Relaxed structures from a DFT study of Os on Ti's site at the prismatic ⟨a⟩ edge dislocation in Ti (P63/mmc)

They can include metastable forms and reference structures, such as a clean host or a free molecule. Learned potentials proposed many of the starting structures, and made any amorphous part.

The defect in the dipole's cell (OsTi647), relaxed in PBEsol with the first 422 atoms held:
648
Lattice="39.0903 0 0 1.3669 30.2865 0 0 0 9.1859" pbc="T T T"
Ti 32.385 1.411 0.001
Ti 35.373 1.464 0.001
Ti 38.375 1.549 0.001
Ti 2.349 1.72 0.001
Ti 17.387 1.731 0.001
Ti 5.351 1.794 0.001
Ti 8.366 1.8 0.001
Ti 11.387 1.804 0.001
Ti 14.396 1.802 0.001
Ti 24.913 3.932 0.001
Ti 27.893 3.876 0.001
Ti 30.874 3.868 0.001
Ti 33.861 3.909 0.001
Ti 21.937 4.013 0.001
Ti 36.849 3.979 0.001
Ti 0.764 4.079 0.001
Ti 18.945 4.115 0.001
Ti 3.854 4.269 0.001
Ti 6.862 4.295 0.001
Ti 9.87 4.295 0.001
Ti 12.877 4.305 0.001
Ti 15.878 4.289 0.001
Ti 26.432 6.398 0.001
Ti 29.382 6.362 0.001
Ti 32.337 6.375 0.001
Ti 35.302 6.436 0.001
Ti 23.477 6.478 0.001
Ti 38.282 6.525 0.001
Ti 2.228 6.642 0.002
Ti 20.506 6.574 0.001
Ti 17.483 6.685 0.001
Ti 5.391 6.898 0.001
Ti 8.375 6.884 0.002
Ti 11.351 6.891 0.001
Ti 14.333 6.92 0.001
Ti 27.943 8.894 0.002
Ti 30.827 8.877 0.002
Ti 33.71 8.913 0.002
Ti 25.071 8.961 0.001
Ti 36.578 9 0.001
Ti 22.211 9.059 0.001
Ti 39.423 9.109 0.001
Ti 19.377 9.171 0.001
Ti 3.113 9.296 0.001
Ti 16.602 9.344 0.001
Ti 5.839 9.607 0.001
Ti 8.523 9.632 0
Ti 11.192 9.638 0.001
Ti 13.875 9.627 0
Ti 32.224 11.43 0.001
Ti 35.054 11.508 0.001
Ti 37.869 11.627 0.001
Ti 20.923 11.703 0.001
Ti 1.561 11.802 0.001
Ti 18.141 11.864 0.001
Ti 4.327 12.024 0.001
Ti 15.372 12.058 0
Ti 7.117 12.158 0
Ti 9.85 12.176 0
Ti 12.583 12.172 0
Ti 36.386 14.142 0.001
Ti 39.161 14.312 0.001
Ti 2.85 14.49 0
Ti 16.836 14.532 0
Ti 5.649 14.619 0
Ti 14.035 14.642 0
Ti 8.451 14.713 0
Ti 11.234 14.721 0
Ti 37.693 16.821 0.001
Ti 1.383 16.986 0.001
Ti 4.19 17.102 0
Ti 15.478 17.134 0
Ti 7.008 17.199 0
Ti 12.66 17.216 0
Ti 9.834 17.254 0
Ti 38.987 19.47 0.001
Ti 2.712 19.585 0
Ti 5.546 19.679 0
Ti 8.393 19.742 0
Ti 14.098 19.705 0
Ti 11.25 19.751 0
Ti 1.205 22.046 0.001
Ti 4.048 22.139 0
Ti 6.919 22.209 0
Ti 9.806 22.24 0
Ti 12.693 22.23 0
Ti 38.474 24.483 0.001
Ti 2.381 24.583 0.001
Ti 5.343 24.656 0.001
Ti 8.299 24.703 0.001
Ti 11.252 24.716 0.001
Ti 14.201 24.69 0
Ti 39.858 26.967 0.001
Ti 3.774 27.076 0.001
Ti 6.763 27.138 0.001
Ti 15.732 27.129 0.001
Ti 9.754 27.17 0.001
Ti 12.748 27.167 0.001
Ti 38.268 29.313 0.001
Ti 2.236 29.48 0.001
Ti 5.241 29.573 0.001
Ti 8.236 29.614 0.001
Ti 11.249 29.623 0.001
Ti 14.257 29.614 0.001
Ti 17.243 29.571 0.001
Ti 33.896 0.686 2.298
Ti 36.899 0.769 2.298
Ti 0.867 0.935 2.298
Ti 3.864 1.004 2.298
Ti 6.856 1.041 2.298
Ti 9.875 1.048 2.298
Ti 12.889 1.037 2.298
Ti 15.872 0.995 2.297
Ti 26.385 3.129 2.298
Ti 29.379 3.104 2.298
Ti 32.376 3.125 2.298
Ti 23.403 3.187 2.298
Ti 35.368 3.178 2.298
Ti 20.412 3.292 2.297
Ti 38.373 3.281 2.298
Ti 2.346 3.454 2.298
Ti 5.339 3.489 2.298
Ti 8.357 3.471 2.298
Ti 11.383 3.473 2.298
Ti 14.395 3.491 2.297
Ti 17.376 3.454 2.297
Ti 24.949 5.619 2.298
Ti 27.9 5.572 2.298
Ti 30.854 5.567 2.298
Ti 33.814 5.604 2.298
Ti 22 5.694 2.297
Ti 36.776 5.669 2.298
Ti 0.678 5.772 2.298
Ti 19.022 5.796 2.297
Ti 3.771 5.925 2.298
Ti 6.843 5.861 2.298
Ti 9.865 5.852 2.298
Ti 12.887 5.869 2.298
Ti 15.95 5.94 2.297
Ti 29.377 8.042 2.298
Ti 23.627 8.146 2.298
Ti 26.494 8.072 2.298
Ti 32.266 8.056 2.298
Ti 35.148 8.111 2.298
Ti 20.787 8.239 2.297
Ti 38.002 8.199 2.298
Ti 1.756 8.311 2.298
Ti 7.156 8.42 2.299
Ti 9.861 8.409 2.297
Ti 12.566 8.43 2.298
Ti 17.958 8.35 2.297
Ti 4.507 8.522 2.297
Ti 15.214 8.545 2.297
Ti 30.805 10.533 2.298
Ti 33.66 10.571 2.298
Ti 22.278 10.708 2.297
Ti 36.501 10.655 2.298
Ti 19.467 10.822 2.297
Ti 39.325 10.765 2.298
Ti 3.027 10.933 2.298
Ti 8.491 11.031 2.296
Ti 11.216 11.036 2.297
Ti 16.682 10.976 2.297
Ti 5.783 11.106 2.297
Ti 13.925 11.126 2.296
Ti 35.032 13.135 2.298
Ti 37.844 13.247 2.298
Ti 1.539 13.408 2.297
Ti 18.159 13.468 2.297
Ti 4.312 13.583 2.297
Ti 15.382 13.616 2.296
Ti 7.101 13.678 2.296
Ti 9.845 13.676 2.296
Ti 12.59 13.691 2.296
Ti 39.16 15.911 2.297
Ti 2.842 16.089 2.297
Ti 16.836 16.133 2.297
Ti 5.642 16.208 2.297
Ti 14.029 16.231 2.296
Ti 8.444 16.283 2.297
Ti 11.225 16.29 2.296
Ti 1.352 18.601 2.297
Ti 4.16 18.729 2.297
Ti 6.988 18.82 2.297
Ti 12.653 18.835 2.297
Ti 15.484 18.76 2.297
Ti 9.82 18.866 2.297
Ti 38.881 21.12 2.297
Ti 2.621 21.239 2.297
Ti 5.482 21.335 2.297
Ti 8.358 21.395 2.297
Ti 11.242 21.402 2.297
Ti 14.12 21.357 2.297
Ti 39.953 23.716 2.297
Ti 3.851 23.811 2.297
Ti 6.816 23.886 2.297
Ti 9.772 23.919 2.297
Ti 12.721 23.905 2.297
Ti 38.375 26.168 2.297
Ti 2.291 26.268 2.297
Ti 5.279 26.346 2.297
Ti 8.265 26.399 2.297
Ti 11.247 26.414 2.297
Ti 14.226 26.38 2.297
Ti 36.784 28.528 2.297
Ti 39.85 28.698 2.297
Ti 3.764 28.789 2.297
Ti 6.75 28.849 2.297
Ti 15.731 28.833 2.297
Ti 9.744 28.885 2.297
Ti 12.745 28.879 2.297
Ti 32.385 1.41 4.594
Ti 35.373 1.464 4.594
Ti 38.375 1.549 4.594
Ti 2.349 1.72 4.594
Ti 17.387 1.73 4.594
Ti 5.351 1.794 4.594
Ti 8.366 1.8 4.594
Ti 11.387 1.803 4.594
Ti 14.396 1.802 4.594
Ti 24.913 3.932 4.594
Ti 27.893 3.875 4.594
Ti 30.874 3.868 4.594
Ti 33.861 3.909 4.594
Ti 21.937 4.013 4.594
Ti 36.849 3.979 4.594
Ti 0.764 4.079 4.594
Ti 18.945 4.115 4.594
Ti 3.854 4.269 4.594
Ti 6.862 4.295 4.594
Ti 9.87 4.295 4.594
Ti 12.877 4.305 4.594
Ti 15.878 4.289 4.594
Ti 26.432 6.398 4.594
Ti 29.382 6.362 4.594
Ti 32.337 6.375 4.594
Ti 35.302 6.436 4.594
Ti 23.477 6.478 4.594
Ti 38.282 6.525 4.594
Ti 2.228 6.642 4.595
Ti 20.506 6.574 4.594
Ti 17.483 6.685 4.594
Ti 5.39 6.898 4.594
Ti 8.375 6.884 4.595
Ti 11.351 6.89 4.594
Ti 14.332 6.92 4.594
Ti 27.943 8.894 4.594
Ti 30.827 8.877 4.595
Ti 33.71 8.913 4.595
Ti 25.071 8.961 4.594
Ti 36.578 9 4.594
Ti 22.211 9.059 4.594
Ti 39.423 9.109 4.594
Ti 19.377 9.171 4.594
Ti 3.113 9.296 4.594
Ti 16.602 9.344 4.594
Ti 5.839 9.607 4.594
Ti 8.523 9.632 4.593
Ti 11.192 9.638 4.594
Ti 13.875 9.628 4.593
Ti 32.224 11.43 4.594
Ti 35.054 11.508 4.594
Ti 37.869 11.626 4.594
Ti 20.923 11.703 4.594
Ti 1.561 11.802 4.594
Ti 18.142 11.864 4.594
Ti 4.327 12.024 4.593
Ti 15.372 12.058 4.593
Ti 7.117 12.158 4.593
Ti 9.85 12.176 4.593
Ti 12.583 12.172 4.593
Ti 36.386 14.142 4.594
Ti 39.161 14.313 4.594
Ti 2.85 14.49 4.593
Ti 16.836 14.532 4.593
Ti 5.649 14.619 4.593
Ti 14.035 14.642 4.593
Ti 8.451 14.714 4.593
Ti 11.234 14.721 4.593
Ti 37.693 16.821 4.594
Ti 1.383 16.986 4.594
Ti 4.19 17.102 4.593
Ti 15.478 17.134 4.593
Ti 7.008 17.199 4.593
Ti 12.66 17.216 4.593
Ti 9.834 17.254 4.593
Ti 38.987 19.47 4.594
Ti 2.712 19.585 4.593
Ti 5.546 19.679 4.593
Ti 8.393 19.742 4.593
Ti 14.098 19.705 4.593
Ti 11.25 19.751 4.593
Ti 1.205 22.046 4.594
Ti 4.048 22.139 4.593
Ti 6.919 22.209 4.593
Ti 9.806 22.24 4.593
Ti 12.693 22.23 4.593
Ti 38.474 24.483 4.594
Ti 2.381 24.582 4.593
Ti 5.343 24.656 4.594
Ti 8.299 24.703 4.593
Ti 11.252 24.716 4.593
Ti 14.201 24.69 4.593
Ti 39.858 26.967 4.594
Ti 3.774 27.076 4.594
Ti 6.763 27.138 4.594
Ti 15.732 27.129 4.594
Ti 9.754 27.17 4.594
Ti 12.748 27.167 4.594
Ti 38.268 29.313 4.594
Ti 2.236 29.48 4.594
Ti 5.241 29.573 4.594
Ti 8.236 29.614 4.594
Ti 11.249 29.623 4.594
Ti 14.257 29.615 4.594
Ti 17.243 29.571 4.594
Ti 33.896 0.685 6.891
Ti 36.899 0.769 6.89
Ti 0.867 0.935 6.891
Ti 3.864 1.004 6.89
Ti 6.856 1.041 6.891
Ti 9.875 1.048 6.891
Ti 12.889 1.037 6.89
Ti 15.872 0.995 6.89
Ti 26.385 3.129 6.891
Ti 29.379 3.104 6.891
Ti 32.376 3.125 6.891
Ti 23.403 3.187 6.89
Ti 35.368 3.178 6.891
Ti 20.412 3.292 6.89
Ti 38.373 3.281 6.891
Ti 2.346 3.454 6.891
Ti 5.339 3.489 6.891
Ti 8.357 3.471 6.891
Ti 11.383 3.473 6.891
Ti 14.395 3.491 6.89
Ti 17.376 3.454 6.89
Ti 24.949 5.619 6.891
Ti 27.901 5.572 6.891
Ti 30.854 5.567 6.891
Ti 33.814 5.604 6.891
Ti 22 5.694 6.89
Ti 36.776 5.669 6.891
Ti 0.678 5.773 6.891
Ti 19.022 5.796 6.89
Ti 3.771 5.925 6.891
Ti 6.843 5.861 6.89
Ti 9.865 5.852 6.891
Ti 12.887 5.869 6.891
Ti 15.95 5.94 6.89
Ti 29.377 8.042 6.891
Ti 23.627 8.146 6.891
Ti 26.494 8.072 6.891
Ti 32.266 8.056 6.891
Ti 35.148 8.111 6.891
Ti 20.787 8.239 6.89
Ti 38.002 8.199 6.891
Ti 1.756 8.311 6.891
Ti 7.156 8.42 6.893
Ti 9.861 8.409 6.89
Ti 12.566 8.43 6.89
Ti 17.958 8.35 6.89
Ti 4.507 8.522 6.89
Ti 15.214 8.545 6.89
Ti 30.805 10.533 6.891
Ti 33.66 10.571 6.891
Ti 22.278 10.708 6.89
Ti 36.501 10.655 6.891
Ti 19.467 10.822 6.89
Ti 39.325 10.765 6.891
Ti 3.027 10.933 6.891
Ti 8.491 11.031 6.889
Ti 11.216 11.037 6.89
Ti 16.682 10.977 6.89
Ti 5.783 11.106 6.89
Ti 13.925 11.126 6.889
Ti 35.033 13.135 6.891
Ti 37.844 13.247 6.891
Ti 1.539 13.408 6.89
Ti 18.159 13.468 6.89
Ti 4.312 13.583 6.89
Ti 15.382 13.616 6.889
Ti 7.101 13.678 6.889
Ti 9.845 13.676 6.89
Ti 12.59 13.691 6.889
Ti 39.16 15.911 6.89
Ti 2.842 16.089 6.89
Ti 16.835 16.133 6.89
Ti 5.642 16.209 6.89
Ti 14.029 16.231 6.89
Ti 8.444 16.283 6.89
Ti 11.226 16.29 6.89
Ti 1.352 18.601 6.89
Ti 4.16 18.729 6.89
Ti 6.988 18.82 6.89
Ti 12.653 18.835 6.89
Ti 15.484 18.76 6.89
Ti 9.82 18.866 6.89
Ti 38.881 21.12 6.891
Ti 2.621 21.239 6.89
Ti 5.482 21.335 6.89
Ti 8.358 21.395 6.89
Ti 11.242 21.402 6.89
Ti 14.12 21.357 6.89
Ti 39.953 23.716 6.89
Ti 3.851 23.811 6.89
Ti 6.816 23.886 6.89
Ti 9.772 23.919 6.89
Ti 12.721 23.905 6.89
Ti 38.375 26.168 6.89
Ti 2.291 26.268 6.89
Ti 5.279 26.346 6.89
Ti 8.265 26.399 6.89
Ti 11.247 26.414 6.89
Ti 14.226 26.38 6.89
Ti 36.784 28.528 6.89
Ti 39.85 28.698 6.89
Ti 3.764 28.789 6.89
Ti 6.75 28.849 6.89
Ti 15.731 28.832 6.89
Ti 9.744 28.885 6.89
Ti 12.745 28.879 6.89
Ti 26.389 1.421 0.001
Ti 29.385 1.386 0.001
Ti 23.408 1.486 0.001
Ti 20.42 1.575 0.001
Ti 29.386 11.417 0.001
Ti 26.556 11.477 0.001
Ti 23.727 11.575 0.001
Ti 27.993 14.009 0.001
Ti 30.785 13.975 0.001
Ti 33.582 14.037 0.001
Ti 25.192 14.09 0.001
Ti 22.405 14.235 0.001
Ti 19.623 14.39 0.001
Ti 26.651 16.616 0.001
Ti 29.376 16.584 0.001
Ti 32.125 16.591 0.001
Ti 34.919 16.661 0.001
Ti 23.868 16.756 0.001
Ti 21.086 16.908 0.001
Ti 18.291 17.034 0.001
Ti 25.327 19.221 0.001
Ti 33.45 19.16 0
Ti 30.726 19.251 0.001
Ti 36.202 19.309 0.001
Ti 22.585 19.399 0.001
Ti 27.959 19.376 0
Ti 19.772 19.533 0.001
Ti 16.938 19.624 0.001
Ti 34.736 21.743 0.002
Ti 32.091 21.846 0
Ti 24.22 21.929 0.001
Ti 29.384 21.886 0.001
Ti 37.463 21.933 0.001
Ti 21.301 22.009 0.001
Os 26.811 21.95 0
Ti 18.449 22.092 0.001
Ti 15.578 22.175 0
Ti 26.063 24.325 0.001
Ti 35.325 24.344 0.001
Ti 23.075 24.422 0.001
Ti 29.156 24.4 0.001
Ti 32.241 24.407 0.001
Ti 20.101 24.544 0.001
Ti 17.147 24.625 0.001
Ti 24.721 26.834 0.001
Ti 27.709 26.787 0.001
Ti 30.732 26.777 0.001
Ti 33.782 26.776 0.001
Ti 36.788 26.787 0.001
Ti 21.69 26.943 0.001
Ti 18.707 27.054 0.001
Ti 29.235 29.226 0.001
Ti 32.26 29.211 0.001
Ti 35.266 29.249 0.001
Ti 23.257 29.329 0.001
Ti 26.234 29.269 0.001
Ti 20.234 29.474 0.001
Ti 27.727 23.288 2.247
Ti 24.876 0.688 2.299
Ti 27.874 0.654 2.298
Ti 30.891 0.651 2.296
Ti 21.881 0.767 2.297
Ti 18.855 0.917 2.298
Ti 27.949 10.546 2.298
Ti 25.106 10.612 2.296
Ti 29.377 13.03 2.297
Ti 26.551 13.094 2.298
Ti 32.211 13.052 2.298
Ti 23.738 13.196 2.298
Ti 20.941 13.325 2.296
Ti 30.779 15.544 2.29
Ti 27.987 15.577 2.304
Ti 33.579 15.623 2.293
Ti 25.185 15.681 2.289
Ti 36.378 15.74 2.297
Ti 22.404 15.844 2.297
Ti 19.626 16 2.299
Ti 26.653 18.146 2.292
Ti 29.392 18.078 2.273
Ti 32.119 18.096 2.293
Ti 34.901 18.205 2.297
Ti 23.892 18.357 2.307
Ti 37.666 18.415 2.297
Ti 21.124 18.534 2.295
Ti 18.318 18.66 2.295
Ti 30.747 20.633 2.291
Ti 33.41 20.631 2.296
Ti 25.524 20.858 2.251
Ti 36.12 20.921 2.299
Ti 22.733 21.061 2.272
Ti 19.879 21.176 2.296
Ti 17.005 21.275 2.297
Ti 30.741 23.385 2.288
Ti 33.727 23.356 2.295
Ti 24.64 23.542 2.317
Ti 36.902 23.606 2.296
Ti 21.606 23.664 2.303
Ti 15.667 23.845 2.297
Ti 18.625 23.759 2.296
Ti 26.251 25.973 2.297
Ti 29.231 25.959 2.3
Ti 32.261 25.978 2.296
Ti 35.273 25.989 2.298
Ti 23.188 26.112 2.291
Ti 20.178 26.224 2.3
Ti 17.2 26.31 2.298
Ti 24.733 28.522 2.305
Ti 27.727 28.472 2.294
Ti 30.742 28.464 2.296
Ti 33.776 28.472 2.298
Ti 21.7 28.661 2.298
Ti 18.706 28.761 2.297
Ti 28.116 20.58 2.377
Ti 26.391 1.422 4.594
Ti 29.387 1.387 4.594
Ti 23.408 1.481 4.594
Ti 20.422 1.573 4.594
Ti 29.388 11.415 4.594
Ti 26.552 11.472 4.594
Ti 23.728 11.572 4.594
Ti 27.995 13.992 4.594
Ti 30.787 13.973 4.594
Ti 33.587 14.036 4.594
Ti 25.189 14.094 4.594
Ti 22.401 14.233 4.594
Ti 19.624 14.388 4.594
Ti 26.624 16.596 4.594
Ti 29.418 16.56 4.594
Ti 32.142 16.569 4.594
Ti 34.921 16.656 4.594
Ti 23.87 16.753 4.594
Ti 21.092 16.913 4.594
Ti 18.289 17.035 4.594
Ti 28.059 19.064 4.593
Ti 30.74 19.237 4.594
Ti 33.454 19.157 4.593
Ti 25.36 19.276 4.594
Ti 36.203 19.305 4.594
Ti 22.565 19.423 4.594
Ti 19.758 19.523 4.594
Ti 16.936 19.622 4.594
Ti 26.792 21.726 4.594
Ti 34.732 21.741 4.595
Ti 24.107 21.852 4.593
Ti 29.414 21.855 4.594
Ti 32.094 21.858 4.593
Ti 37.463 21.936 4.594
Ti 21.3 21.987 4.594
Ti 18.448 22.091 4.593
Ti 15.577 22.174 4.593
Ti 26.213 24.347 4.594
Ti 35.33 24.341 4.594
Ti 23.088 24.442 4.594
Ti 29.214 24.406 4.594
Ti 32.256 24.414 4.594
Ti 20.097 24.538 4.594
Ti 17.149 24.625 4.594
Ti 24.734 26.789 4.594
Ti 27.725 26.794 4.594
Ti 30.745 26.79 4.594
Ti 33.783 26.778 4.594
Ti 36.789 26.788 4.594
Ti 21.713 26.936 4.594
Ti 18.71 27.056 4.594
Ti 29.241 29.228 4.594
Ti 32.261 29.217 4.594
Ti 23.258 29.327 4.594
Ti 26.248 29.263 4.594
Ti 35.269 29.25 4.594
Ti 20.236 29.468 4.594
Ti 28.117 20.58 6.809
Ti 24.876 0.688 6.889
Ti 27.874 0.654 6.891
Ti 30.891 0.651 6.892
Ti 21.882 0.767 6.891
Ti 18.855 0.917 6.889
Ti 27.949 10.545 6.89
Ti 25.106 10.612 6.892
Ti 29.377 13.03 6.891
Ti 26.551 13.094 6.89
Ti 32.211 13.052 6.89
Ti 23.738 13.196 6.89
Ti 20.941 13.325 6.891
Ti 30.779 15.544 6.897
Ti 27.987 15.577 6.883
Ti 33.579 15.623 6.895
Ti 25.185 15.68 6.898
Ti 36.378 15.74 6.891
Ti 22.403 15.844 6.89
Ti 19.625 16 6.888
Ti 26.653 18.146 6.894
Ti 29.392 18.079 6.913
Ti 32.119 18.096 6.893
Ti 34.901 18.205 6.89
Ti 23.892 18.358 6.881
Ti 37.666 18.415 6.891
Ti 21.124 18.534 6.892
Ti 18.317 18.66 6.892
Ti 30.747 20.633 6.897
Ti 33.41 20.631 6.891
Ti 25.524 20.858 6.936
Ti 36.12 20.92 6.89
Ti 22.733 21.061 6.916
Ti 19.879 21.176 6.892
Ti 17.005 21.275 6.89
Ti 27.727 23.288 6.942
Ti 30.741 23.385 6.899
Ti 33.727 23.355 6.893
Ti 24.641 23.542 6.872
Ti 36.901 23.606 6.891
Ti 21.606 23.664 6.885
Ti 15.667 23.845 6.889
Ti 18.624 23.759 6.891
Ti 26.252 25.973 6.891
Ti 29.231 25.959 6.888
Ti 32.261 25.978 6.892
Ti 35.273 25.988 6.89
Ti 23.188 26.111 6.897
Ti 20.178 26.224 6.887
Ti 17.2 26.31 6.889
Ti 24.733 28.522 6.883
Ti 27.727 28.472 6.894
Ti 30.743 28.464 6.892
Ti 33.776 28.472 6.89
Ti 21.7 28.661 6.89
Ti 18.706 28.761 6.891
